Relaxed structures: P63/mmc V2AlC(0001) on P63/mmc AlTi4N3(0001)

1 cell of V2AlC(0001) on 1 of AlTi4N3(0001), with [2-1-10] along [11-20]; the film is strained by +3.4% and +3.4% in the plane and −2.2% along its normal. The learned potential PET-MAD placed the film on the substrate, for up to three pairs of terminations. DFT then relaxed up to 6 Å on each side of the interface, with the rest of the substrate held and the rest of the film rigid, and the same atoms of each slab alone.

The interface (3 Al, 2 C, 3 N, 4 Ti and 4 V atoms), relaxed in r2SCAN+rVV10:
16
Lattice="2.9785 0 0 -1.4892 2.5794 0 0 0 35.84" pbc="T T F"
Al 1.485 0.855 6.685
Ti 1.485 2.578 8.906
N -0.004 1.719 10.059
Ti 1.482 0.859 11.254
N 2.967 0 12.497
Ti -0.009 1.718 13.755
N 1.478 0.857 14.961
Ti 1.476 2.578 16.115
V -0.007 1.71 18.426
C 1.476 0.853 19.505
V 1.473 2.574 20.605
Al -0.015 1.711 22.718
V 1.474 2.573 24.846
C 1.474 0.855 25.931
V -0.014 1.713 27.014
Al 1.478 2.575 29.184

The strained slab of P63/mmc V2AlC(0001) alone (2 Al, 2 C and 4 V atoms), relaxed in r2SCAN+rVV10:
8
Lattice="2.9785 0 0 -1.4892 2.5794 0 0 0 24" pbc="T T F"
V -0.029 1.71 6.65
C 1.459 0.851 7.633
V 1.461 2.57 8.745
Al -0.027 1.709 10.88
V 1.461 2.571 13.008
C 1.462 0.852 14.093
V -0.027 1.71 15.176
Al 1.465 2.573 17.346

The interface (3 Al, 2 C, 3 N, 4 Ti and 4 V atoms), relaxed in r2SCAN+rVV10:
16
Lattice="2.9785 0 0 -1.4892 2.5794 0 0 0 35.84" pbc="T T F"
Al 1.485 0.855 6.801
Ti 1.485 2.578 9.022
N -0.004 1.719 10.175
Ti 1.482 0.859 11.371
N 2.971 0 12.62
Ti -0.007 1.72 13.878
N 1.484 0.86 15.076
Ti 1.484 2.579 16.221
Al -0.004 1.718 18.451
V 1.485 2.579 20.564
C 1.487 0.858 21.641
V -0.001 1.717 22.723
Al 1.486 2.577 24.831
V 0 1.717 26.971
C 1.487 0.857 28.057
V 1.486 2.575 29.056

The strained slab of P63/mmc V2AlC(0001) alone (2 Al, 2 C and 4 V atoms), relaxed in r2SCAN+rVV10:
8
Lattice="2.9785 0 0 -1.4892 2.5794 0 0 0 24" pbc="T T F"
Al 0.004 1.712 6.74
V 1.481 2.579 8.846
C 1.485 0.857 9.929
V -0.003 1.716 11.011
Al 1.484 2.576 13.119
V -0.002 1.716 15.259
C 1.484 0.856 16.345
V 1.484 2.575 17.344

The interface (3 Al, 2 C, 3 N, 4 Ti and 4 V atoms), relaxed in r2SCAN+rVV10:
16
Lattice="2.9785 0 0 -1.4892 2.5794 0 0 0 35.84" pbc="T T F"
Ti 1.491 2.573 6.787
N 1.49 0.859 7.92
Ti 0 1.719 9.152
N -1.485 2.578 10.39
Ti 1.493 0.859 11.639
N 0.003 1.719 12.837
Ti -1.486 2.578 13.99
Al 1.492 0.858 16.214
V -1.486 2.577 18.329
C 0.001 1.718 19.408
V 1.488 0.86 20.493
Al -1.487 2.576 22.611
V 1.49 0.859 24.74
C 0.001 1.72 25.824
V -1.487 2.578 26.907
Al 1.494 0.861 29.078
